Relaxed structures: amorphous Si51Mg23Al21B5 oxide

A learned potential made each cell by melting and quenching, and DFT then relaxed it at 0 K.

A cell of the glass, with its volume free (Al8B2Mg9O62Si19), relaxed in r2SCAN+rVV10:
100
Lattice="10.7959 0 0 0 10.7959 0 0 0 10.7959" pbc="T T T"
Si 2.961 2.209 0.11
O 10.722 4.927 0.31
O 5.858 4.976 0.338
O 3.144 0.667 0.467
Si 5.741 3.361 0.495
O 2.343 8.933 0.482
O 10.23 10.01 0.538
O 1.562 2.817 0.594
O 3.044 6.282 0.647
Si 6.735 6.302 0.639
O 4.981 9.533 0.632
O 4.097 3.194 0.745
O 8.336 5.812 0.805
Si 8.781 10.676 0.81
O 7.554 9.607 0.933
Si 3.52 9.983 1.021
Si 0.559 3.845 1.315
O 6.651 2.688 1.6
Mg 0.871 9.787 1.849
Mg 3.542 4.984 1.944
O 10.115 3.101 2.008
O 8.727 0.796 2.141
O 6.483 6.797 2.202
O 1.499 4.59 2.477
Mg 6.786 8.804 2.637
O 3.025 10.069 2.558
Si 9.752 1.792 2.903
Mg 8.545 6.201 2.883
O 0.399 0.987 3.038
O 4.977 4.227 3.111
Al 6.394 3.211 3.237
O 4.005 6.407 3.299
O 0.314 8.685 3.346
O 8.475 8.156 3.456
O 7.378 4.671 3.646
Al 5.734 5.78 3.606
O 5.606 9.936 3.706
O 10.136 5.445 3.841
Si 0.901 5.102 3.953
B 3.126 6.949 4.119
O 6.186 1.818 4.246
Si 9.737 8.838 4.178
Al 3.472 9.828 4.223
O 9.042 2.34 4.261
O 1.836 6.378 4.401
O 9.625 10.425 4.631
Al 0.526 0.328 4.662
Si 5.889 0.35 4.742
O 3.285 8.147 4.727
Mg 8.839 4.238 4.889
O 1.131 3.848 4.961
O 6.182 6.699 5.011
O 1.89 10.178 5.013
Mg 1.327 8.241 5.324
O 4.311 0.241 5.382
O 10.119 8.249 5.677
Mg 8.884 1.043 5.873
O 0.145 1.502 5.909
O 6.941 0.042 5.962
Si 0.518 3.049 6.239
O 8.288 5.615 6.251
Si 7 6.641 6.397
O 9.915 3.76 6.655
O 7.606 8.044 6.874
Si 4.085 10.755 7.014
O 3.792 6.43 7.076
Al 9.117 8.804 7.053
O 4.266 9.167 7.171
B 4.802 5.474 7.346
O 0.231 6.238 7.327
O 2.684 0.554 7.449
O 1.578 2.996 7.44
O 4.56 4.182 7.367
Al 9.56 5.328 7.431
O 1.882 8.161 7.361
O 8.784 10.494 7.473
O 6.058 6.025 7.564
Si 7.068 0.187 7.686
O 5.287 0.788 7.688
Si 3.477 7.86 7.721
O 7.57 1.773 7.891
Si 1.883 1.667 8.324
Mg 4.983 2.639 8.284
Si 0.639 7.474 8.254
O 10.28 8.618 8.387
O 6.708 9.987 8.92
O 0.687 1.017 9.087
O 9.125 5.722 9.054
O 3.117 2.291 9.286
O 3.662 7.849 9.325
Mg 10.123 10.501 9.263
Al 7.813 2.181 9.591
O 1.195 7.157 9.727
O 6.081 2.603 9.899
O 8.57 0.747 10.243
O 8.671 3.496 10.235
Si 9.222 4.968 10.449
O 6.538 7.451 10.385
Al 6.383 9.178 10.408
Si 2.596 7.446 10.511

A cell of the glass, with its volume free (Al8B2Mg8O61Si19), relaxed in r2SCAN+rVV10:
98
Lattice="10.814 0 0 0 10.814 0 0 0 10.814" pbc="T T T"
Al 7.947 6.771 0.033
O 2.393 9.928 0.136
O 2.907 4.146 0.158
Mg 10.109 4.236 0.243
O 5.396 9.256 0.163
O 0.786 5.801 0.458
Al 10.631 7.479 0.499
O 4.197 1.057 0.559
Al 9.12 9.717 0.891
O 8.523 5.285 1.019
Si 2.279 5.41 0.998
O 6.411 7.136 1.001
O 8.954 7.937 1.025
O 3.418 6.561 1.121
Si 0.315 1.35 1.248
O 10.655 2.885 1.547
Si 6.107 8.658 1.491
Al 2.936 0.016 1.563
B 4.872 1.275 1.716
O 9.988 0.27 1.843
O 5.953 2.091 1.807
O 0.619 7.89 2.022
O 1.672 1.138 2.071
O 7.329 9.528 2.173
O 2.031 4.926 2.595
Si 8.34 5.071 2.642
Al 4.099 6.957 2.669
O 4.376 0.535 2.759
O 7.703 3.603 2.85
O 5.039 8.433 2.757
O 2.655 9.525 2.862
Si 6.8 2.345 3.156
Si 1.518 8.442 3.173
Mg 0.407 3.811 3.273
O 9.739 5.061 3.399
O 7.775 1.117 3.524
O 7.364 6.065 3.495
O 2.5 7.086 3.61
Mg 9.759 1.022 3.654
B 1.86 5.808 3.706
Al 7.634 10.194 3.742
O 4.797 5.828 3.77
Mg 4.284 9.894 3.979
O 5.826 2.545 4.43
O 9.24 10.124 4.441
O 0.748 8.894 4.5
O 10.645 2.45 4.563
Si 6.167 5.988 4.557
O 1.072 5.414 4.664
O 6.353 9.803 4.821
O 9.244 7.568 4.895
Si 10.056 8.88 5.138
Mg 10.055 5.908 5.196
O 6.277 7.242 5.627
Si 5.408 3.381 5.724
O 3.809 3.524 5.709
O 6.293 4.794 5.701
Si 5.878 8.772 5.943
O 4.227 9.198 5.94
Si 0.15 2.394 6.145
O 0.469 0.864 6.527
O 1.317 3.439 6.484
O 10.312 9.208 6.697
Si 2.748 4.105 6.802
O 2.915 5.695 6.759
O 9.654 2.912 6.998
O 5.789 2.696 7.121
O 9.433 6.013 7.203
O 6.018 9.032 7.527
Si 10.665 10.538 7.537
Mg 7.475 5.989 7.657
Si 4.352 9.449 7.666
O 9.324 0.278 8.184
Al 2.75 6.706 8.152
O 3.043 3.591 8.335
O 7.659 3.966 8.34
O 4.239 0.019 8.359
O 1.038 6.697 8.438
O 3.645 8.185 8.357
Si 9.242 3.418 8.468
Si 10.368 6.132 8.535
O 1.065 10.139 8.543
Si 6.335 2.941 8.614
O 10.323 4.515 9.038
O 6.738 1.507 9.21
O 3.855 5.896 9.332
O 6.951 6.663 9.358
Al 8.405 0.883 9.504
O 5.299 3.691 9.609
Si 3.781 4.289 9.591
O 9.176 2.479 9.768
O 9.645 6.797 9.833
Mg 5.293 0.176 9.986
Mg 5.189 7.334 10.034
Si 1.052 10.232 10.156
O 0.508 0.943 10.5
O 10.686 9.222 10.691
O 8.055 10.54 10.665

A cell of the glass, with its volume free (Al8B2Mg9O64Si20), relaxed in r2SCAN+rVV10:
103
Lattice="10.8802 0 0 0 10.8802 0 0 0 10.8802" pbc="T T T"
O 7.281 4.131 0.186
Si 10.618 10.084 0.215
O 5.053 10.271 0.271
O 0.524 0.591 0.536
Si 8.572 3.639 0.968
O 1.749 7.172 1.064
Al 3.706 7.397 1.103
O 5.789 1.661 1.342
Si 9.549 6.428 1.345
O 9.721 4.771 1.447
O 7.963 6.717 1.37
O 5.423 8.064 1.421
O 9.992 9.351 1.445
B 5.028 9.518 1.564
O 3.508 9.282 1.848
Al 0.71 1.041 2.237
O 8.249 2.994 2.438
Al 6.618 7.216 2.429
O 10.529 6.915 2.509
O 1.506 2.615 2.558
O 3.314 6.36 2.606
O 5.653 10.209 2.624
O 7.887 0.658 2.731
Si 6.238 0.84 2.676
O 3.474 1.062 2.665
B 8.732 1.707 2.691
Al 1.463 6.553 2.793
O 10.075 1.669 2.909
O 5.78 5.746 2.884
Mg 10.719 3.654 3.006
O 3.908 3.834 3.053
O 1.205 10.478 3.06
Mg 10.781 8.951 3.173
Si 3.008 2.48 3.289
Al 2.959 10.359 3.274
Si 4.325 5.355 3.442
O 1.157 5.043 3.763
O 7.098 8.151 3.784
O 1.529 7.895 3.935
O 5.867 1.678 4.003
O 9.621 8.362 4.729
O 8.22 6.019 4.754
O 2.858 2.321 4.872
Si 8.134 7.637 4.854
O 3.393 10.111 4.913
O 10.032 4.233 4.985
O 4.074 5.706 5.06
O 7.513 3.379 5.196
Si 0.647 4.932 5.33
Si 6.629 1.994 5.392
Si 8.51 4.605 5.503
Si 1.455 7.789 5.55
O 7.61 0.738 5.742
O 0.654 6.421 5.939
O 0.581 9 6.123
O 2.876 7.97 6.27
O 7.979 8.353 6.336
Al 2.799 3.06 6.388
O 1.354 3.982 6.374
Si 9.744 8.879 6.405
Si 3.542 9.493 6.383
O 5.616 2.017 6.599
Si 4.503 5.634 6.648
Mg 6.701 9.868 6.574
O 6.111 5.833 6.689
O 9.778 10.498 6.684
O 4.996 9.368 6.942
O 4.095 4.108 7.058
O 8.503 4.929 7.095
Al 8.615 0.778 7.202
O 2.584 10.277 7.541
O 3.234 2.031 7.763
Si 7.081 5.217 7.855
O 9.997 8.251 7.913
Mg 0.5 9.929 7.926
Al 5.001 2.727 8.045
O 3.985 6.45 7.983
O 7.584 10.547 8.165
O 8.916 2.076 8.251
O 6.377 3.883 8.443
Si 2.468 0.783 8.484
O 0.86 0.936 8.46
O 7.348 6.193 9.091
Mg 8.79 7.47 9.192
O 1.759 6.569 9.426
Si 3.428 6.771 9.454
Mg 10.344 1.671 9.576
O 5.452 1.847 9.556
Mg 7.562 2.643 9.572
Si 7.984 10.209 9.699
O 3.042 0.664 9.934
O 9.635 10.566 9.85
O 3.497 8.207 10.223
O 7.757 8.737 10.155
O 0.837 9.051 10.269
O 7.32 0.554 10.552
Si 0.925 7.401 10.551
Mg 6.299 5.729 10.691
O 4.269 5.998 10.67
O 10.233 6.856 10.721
Si 5.71 0.86 10.809
O 9.311 2.624 10.876
Mg 3.065 9.964 10.85

A cell of the glass, with its volume free (Al8B2Mg9O62Si19), relaxed in r2SCAN+rVV10:
100
Lattice="10.898 0 0 0 10.898 0 0 0 10.898" pbc="T T T"
O 7.585 3.021 0.08
O 0.635 6.638 0.118
Al 1.106 8.342 0.097
O 6.95 6.208 0.513
O 9.747 4.613 0.575
O 3.432 5.693 0.7
O 7.061 8.873 0.787
O 5.327 1.677 0.917
Si 3.683 1.769 1.09
Si 4.335 4.466 1.115
Mg 7.831 4.734 1.159
Si 10.65 5.763 1.198
Al 5.479 9.647 1.297
O 9.328 10.647 1.293
Mg 3.262 7.406 1.565
O 1.721 8.988 1.604
B 10.21 0.657 1.687
O 3.394 3.222 1.736
O 9.776 2.025 1.771
O 3.202 0.445 1.879
O 0.612 0.473 2.028
O 9.573 6.704 2.011
Al 8.107 9.678 2.026
O 5.568 4.546 2.163
O 0.841 5.284 2.311
O 4.583 8.564 2.276
Si 1.89 10.433 2.309
O 6.556 10.542 2.456
O 7.945 3.621 2.928
Si 9.173 2.578 3.2
O 8.907 8.81 3.308
Al 6.232 3.553 3.377
O 2.899 6.647 3.374
Si 9.697 7.426 3.487
Si 1.424 6.098 3.608
O 0.402 7.375 3.843
O 8.499 1.262 3.862
O 2.088 10.205 3.877
Al 6.039 0.266 3.999
O 5.621 1.993 4.065
O 10.338 3.248 4.073
Mg 4.366 7.764 4.08
O 9.059 6.511 4.659
O 4.697 10.278 4.688
O 1.364 4.991 4.824
O 5.72 4.288 4.893
O 5.74 6.92 5.041
B 8.449 0.579 5.087
Si 3.133 10.112 5.091
O 7.268 10.736 5.21
Si 0.267 3.886 5.31
O 3.116 8.568 5.612
Al 5.28 2.768 5.685
Si 6.08 5.61 5.856
O 9.404 0.701 5.976
O 2.693 0.425 6.078
O 1.057 2.691 6.081
Si 9.059 5.867 6.148
O 3.632 2.927 6.27
O 10.15 4.665 6.296
O 7.597 5.238 6.291
Si 2.369 1.91 6.59
Mg 6.522 9.585 6.671
O 6.496 2.329 6.776
O 5.175 5.304 7.171
Al 2.671 7.999 7.24
O 9.309 6.942 7.331
O 6.76 7.787 7.387
Mg 3.394 4.616 7.522
Al 9.412 0.167 7.64
O 1.195 8.752 7.626
O 8.579 9.507 7.594
O 5.7 0.041 7.782
O 2.872 6.416 7.949
Si 6.664 1.333 8.026
Si 8.25 7.983 8.009
O 0.169 0.233 8.132
O 4.104 8.666 8.109
O 2.442 1.776 8.198
Mg 5.164 6.98 8.175
O 8.197 1.154 8.477
Si 1.034 9.919 8.727
Mg 4.106 0.628 9.091
O 2.405 4.109 9.192
O 5.757 1.937 9.281
O 2.606 10.199 9.291
Si 1.908 2.614 9.551
O 8.11 7.73 9.599
Si 3.9 8.939 9.723
Mg 2.353 5.944 9.902
O 5.362 7.75 10.007
O 0.212 9.369 10.015
O 0.435 2.446 10.052
O 2.796 7.928 10.444
O 3.035 1.793 10.499
O 5.066 3.955 10.632
O 4.669 10.088 10.643
Si 6.061 2.673 10.692
Mg 9.602 2.82 10.74
Si 6.884 7.567 10.667

A cell of the glass, with its volume free (Al8B2Mg9O64Si20), relaxed in r2SCAN+rVV10:
103
Lattice="10.8958 0 0 0 10.8958 0 0 0 10.8958" pbc="T T T"
O 3.979 1.677 0.118
Mg 1.896 9.784 0.052
O 0.241 6.489 0.237
O 7.609 2.91 0.368
O 6.644 0.359 0.486
Mg 4.263 3.617 0.509
O 2.836 6.306 0.579
Si 2.395 1.734 0.654
Si 6.263 5.779 0.957
O 5.485 7.155 0.951
O 8.281 8.499 1.008
O 1.847 0.385 1.236
Si 7.537 1.613 1.345
Si 1.448 6.823 1.269
O 9.024 0.911 1.45
O 1.579 8.427 1.522
O 5.558 4.507 1.638
O 2.704 2.961 1.764
O 7.602 5.986 1.913
Si 8.051 7.559 2.268
O 1.124 6.05 2.608
O 7.103 2.212 2.798
O 10.695 10.134 2.839
Si 9.424 0.172 2.866
Mg 7.066 4.236 3.07
Al 1.323 9.33 3.065
O 3.937 1.147 3.204
O 6.799 8.141 3.172
O 7.941 10.46 3.212
Si 2.899 2.395 3.317
O 9.303 7.461 3.269
O 2.885 9.714 3.71
O 1.471 2.15 3.932
Si 6.942 9.5 4.043
O 9.641 1.237 4.08
Si 1.115 6.517 4.145
O 3.705 3.497 4.177
O 8.721 4.029 4.206
O 5.521 10.188 4.249
Si 3.984 10.757 4.224
O 0.848 8.116 4.367
O 2.638 6.279 4.605
Mg 8.055 2.19 4.705
O 0.111 5.465 4.832
O 5.968 4.448 4.922
Al 8.788 7.611 4.903
Al 0.217 1.607 4.968
Si 9.873 4.413 5.245
O 7.707 6.33 5.29
O 7.875 9.082 5.334
O 5.131 6.859 5.388
Si 4.566 3.72 5.492
O 3.699 0.398 5.71
O 0.823 0.197 5.775
Si 6.323 5.825 5.847
Si 3.636 6.428 5.83
O 10.494 3.029 5.87
O 9.974 7.474 6.209
Mg 0.476 9.13 6.183
O 3.756 4.878 6.413
O 4.964 2.695 6.626
Al 2.309 0.365 6.719
O 7.99 2.249 6.671
O 9.321 4.956 6.752
O 3.077 7.463 6.906
B 3.356 8.759 7.291
Mg 8.129 9.371 7.314
O 2.256 9.568 7.327
O 6.594 10.529 7.33
O 6.129 5.482 7.416
Si 9.291 6.528 7.37
Mg 6.352 1.654 7.597
Al 9.256 3.1 7.567
O 4.647 9.129 7.552
O 10.082 9.719 7.561
O 2.138 1.579 7.932
O 8.022 7.396 7.873
B 5.394 10.259 7.895
Mg 4.8 4.059 8.131
O 10.485 2.238 8.443
O 10.249 6.363 8.643
O 4.967 0.328 8.786
Mg 6.425 6.856 8.831
Si 0.946 1.68 9.009
O 8.544 3.933 8.955
O 1.878 6.472 9.084
Si 10.398 9.915 9.112
O 6.066 2.976 9.176
O 0.659 0.103 9.54
O 4.407 7.102 9.458
Si 0.43 6.971 9.61
O 3.771 4.576 9.735
O 0.406 8.617 9.697
O 8.961 10.142 9.778
Si 7.3 3.737 9.884
Si 3.224 6.072 9.896
O 6.422 8.839 9.887
O 6.767 5.317 10.325
O 1.508 2.405 10.367
Al 4.921 0.289 10.531
Al 4.946 8.295 10.664
Al 7.662 9.683 10.81
O 3.961 9.71 10.886

A cell of the glass, with its volume free (Al8B2Mg9O64Si20), relaxed in r2SCAN+rVV10:
103
Lattice="10.9749 0 0 0 10.9749 0 0 0 10.9749" pbc="T T T"
O 2.665 7.572 0.133
O 6.24 7.808 0.104
O 10.435 6.204 0.195
O 6.839 10.217 0.545
O 4.542 5.909 0.631
Si 7.353 0.793 0.687
Si 9.613 5.006 0.854
Si 1.384 4.09 1.108
O 8.964 1.04 1.242
Si 3.235 6.591 1.268
O 0.781 8.987 1.34
O 2.184 5.39 1.659
B 9.742 0.04 1.81
O 1.936 2.75 1.793
O 10.782 4.22 1.752
O 8.409 5.375 1.836
Mg 6.268 8.849 1.909
O 4.172 2.147 2.037
O 6.285 3.674 2.031
O 9.272 9.768 2.038
O 6.599 1.07 2.126
O 10.946 0.494 2.308
B 2.959 2.302 2.598
Si 5.677 2.268 2.635
Mg 10.016 2.333 2.645
O 3.564 7.49 2.597
Al 1.072 10.087 2.647
O 2.802 10.131 2.682
Si 7.344 4.595 2.819
O 7.467 8.396 3.354
Si 3.58 8.933 3.397
Si 8.783 9.283 3.529
O 8.375 3.448 3.572
O 5.141 9.398 3.556
O 2.711 2.065 3.932
O 6.783 5.613 3.858
O 0.207 3.017 3.964
O 9.713 7.931 3.996
Mg 0.265 4.992 4.105
O 5.679 2.255 4.223
O 1.168 6.708 4.224
O 0.807 9.414 4.256
Mg 8.06 6.839 4.544
O 8.887 10.53 4.501
Si 0.236 7.961 4.611
Si 1.538 2.786 4.827
O 9.513 5.314 5.016
O 3.346 8.684 5.026
Si 8.682 3.931 5.152
O 1.89 4.31 5.238
Al 5.024 9.523 5.38
Mg 2.589 6.057 5.558
Al 5.211 1.604 5.714
O 4.361 0.095 5.932
O 9.376 2.671 5.858
Mg 8.131 0.346 6.059
O 1.185 1.78 6.083
O 7.359 4.197 6.082
O 6.7 9.788 6.094
O 0.157 7.855 6.251
O 3.965 2.604 6.493
O 8.098 7.536 6.487
O 4.352 5.363 6.632
O 5.372 7.828 6.647
Mg 1.959 8.816 6.563
O 6.731 1.708 6.689
Mg 2.819 0.951 6.912
Al 10.591 2.067 6.934
Si 6.874 8.485 7.066
O 2.855 7.235 7.221
Si 7.015 3.202 7.317
Al 9.706 7.695 7.28
O 9.566 0.726 7.445
Si 4.182 3.913 7.436
Si 4.367 6.797 7.523
O 1.935 10.336 7.67
O 9.656 9.232 7.999
O 0.127 3.23 8.143
O 5.651 3.66 8.092
O 2.974 4.079 8.437
O 8.106 3.409 8.487
O 9.868 6.484 8.605
O 6.856 8.736 8.604
Si 9.614 10.66 8.725
Mg 9.787 4.454 8.842
O 2.226 1.475 8.948
Al 1.653 3.151 9.044
O 4.905 6.616 9.015
Si 1.607 10.942 9.139
O 0.028 0.093 9.488
O 8.368 10.721 9.715
O 0.504 8.161 9.819
Si 10.099 7.343 10.042
Al 7.409 3.604 10.162
Al 7.452 9.132 10.203
O 6.678 5.169 10.319
O 2.265 10.05 10.32
O 1.202 3.913 10.528
Si 5.659 6.398 10.497
O 8.846 8.135 10.53
O 6.977 2.02 10.699
O 9.103 4.002 10.684
Si 1.542 8.72 10.945
